Relaxed structures: phosphorene on GaGeTe

In the stack, the two sheets are strained by up to about 3% to share a cell.

The stack (Ga24Ge24P44Te24), relaxed in r2SCAN+rVV10:
116
Lattice="13.9633 0 0 7.3199 12.0279 0 0 0 27.9543" pbc="T T F"
Te 5.877 1.989 6.988
Te 12.859 1.988 6.988
Te 2.443 3.994 6.988
Te 9.425 3.993 6.988
Te 5.99 5.998 6.988
Te 12.972 5.999 6.987
Te 9.537 8.002 6.987
Te 16.519 8.002 6.988
Te 6.103 10.007 6.988
Te 13.086 10.007 6.988
Te 9.651 12.012 6.988
Te 16.632 12.013 6.988
Ga 4.654 0.005 8.263
Ga 11.635 0.005 8.263
Ga 8.2 2.011 8.262
Ga 15.182 2.011 8.262
Ga 4.768 4.015 8.262
Ga 11.751 4.015 8.262
Ga 8.314 6.019 8.263
Ga 15.296 6.019 8.263
Ga 11.86 8.024 8.262
Ga 18.842 8.025 8.262
Ga 8.429 10.029 8.262
Ga 15.41 10.03 8.262
Ge 1.224 1.997 10.683
Ge 8.205 1.998 10.683
Ge 4.767 4.001 10.683
Ge 11.749 4.002 10.683
Ge 8.317 6.004 10.683
Ge 15.298 6.004 10.683
Ge 4.884 8.011 10.683
Ge 11.865 8.011 10.683
Ge 8.428 10.015 10.682
Ge 15.409 10.015 10.683
Ge 11.976 12.017 10.683
Ge 18.959 12.018 10.684
Ge 6.98 0.01 11.487
Ge 13.962 0.01 11.488
Ge 3.548 2.012 11.487
Ge 10.529 2.014 11.487
Ge 7.09 4.018 11.487
Ge 14.073 4.017 11.489
Ge 10.64 6.024 11.489
Ge 17.621 6.024 11.487
Ge 7.208 8.026 11.488
Ge 14.188 8.028 11.487
Ge 10.75 10.031 11.489
Ge 17.733 10.031 11.488
Ga 3.544 1.996 13.91
Ga 10.532 2.002 13.908
Ga 7.096 4.005 13.908
Ga 14.076 4.001 13.912
Ga 3.662 6.008 13.907
Ga 10.64 6.01 13.912
Ga 7.21 8.013 13.91
Ga 14.185 8.013 13.908
Ga 10.75 10.017 13.91
Ga 17.742 10.016 13.911
Ga 7.322 12.023 13.91
Ga 14.3 12.023 13.91
Te 2.322 0.016 15.195
Te 9.31 0.019 15.178
Te 5.873 2.024 15.183
Te 12.851 2.017 15.193
Te 9.414 4.026 15.187
Te 16.406 4.023 15.185
Te 5.981 6.03 15.186
Te 12.969 6.032 15.187
Te 9.532 8.036 15.195
Te 16.51 8.031 15.18
Te 13.073 10.041 15.184
Te 20.066 10.036 15.189
P 8.971 0.018 18.886
P 11.015 0.863 18.867
P 5.83 1.113 18.87
P 7.878 1.952 18.864
P 2.685 2.215 18.864
P 4.732 3.05 18.862
P 13.51 3.309 18.878
P 15.551 4.149 18.882
P 10.371 4.393 18.884
P 12.412 5.238 18.888
P 7.225 5.486 18.869
P 9.27 6.323 18.867
P 4.078 6.589 18.861
P 6.127 7.423 18.863
P 14.901 7.679 18.865
P 16.949 8.525 18.876
P 11.765 8.771 18.864
P 13.812 9.612 18.879
P 8.616 9.866 18.861
P 10.665 10.701 18.866
P 19.43 10.961 18.878
P 7.514 11.798 18.861
P 0.42 0.574 20.946
P 2.464 1.404 20.947
P 8.099 2.758 20.948
P 4.955 3.854 20.947
P 3.858 5.781 20.946
P 9.494 7.136 20.947
P 11.539 7.967 20.948
P 6.347 8.227 20.948
P 8.393 9.06 20.946
P 10.884 11.507 20.949
P 5.608 0.315 20.956
P 11.239 1.667 20.951
P 13.283 2.499 20.955
P 10.141 3.593 20.961
P 7 4.686 20.951
P 15.777 4.947 20.962
P 12.638 6.041 20.964
P 14.681 6.874 20.95
P 17.168 9.321 20.963
P 19.213 10.153 20.959
P 14.028 10.415 20.964
P 16.073 11.252 20.97
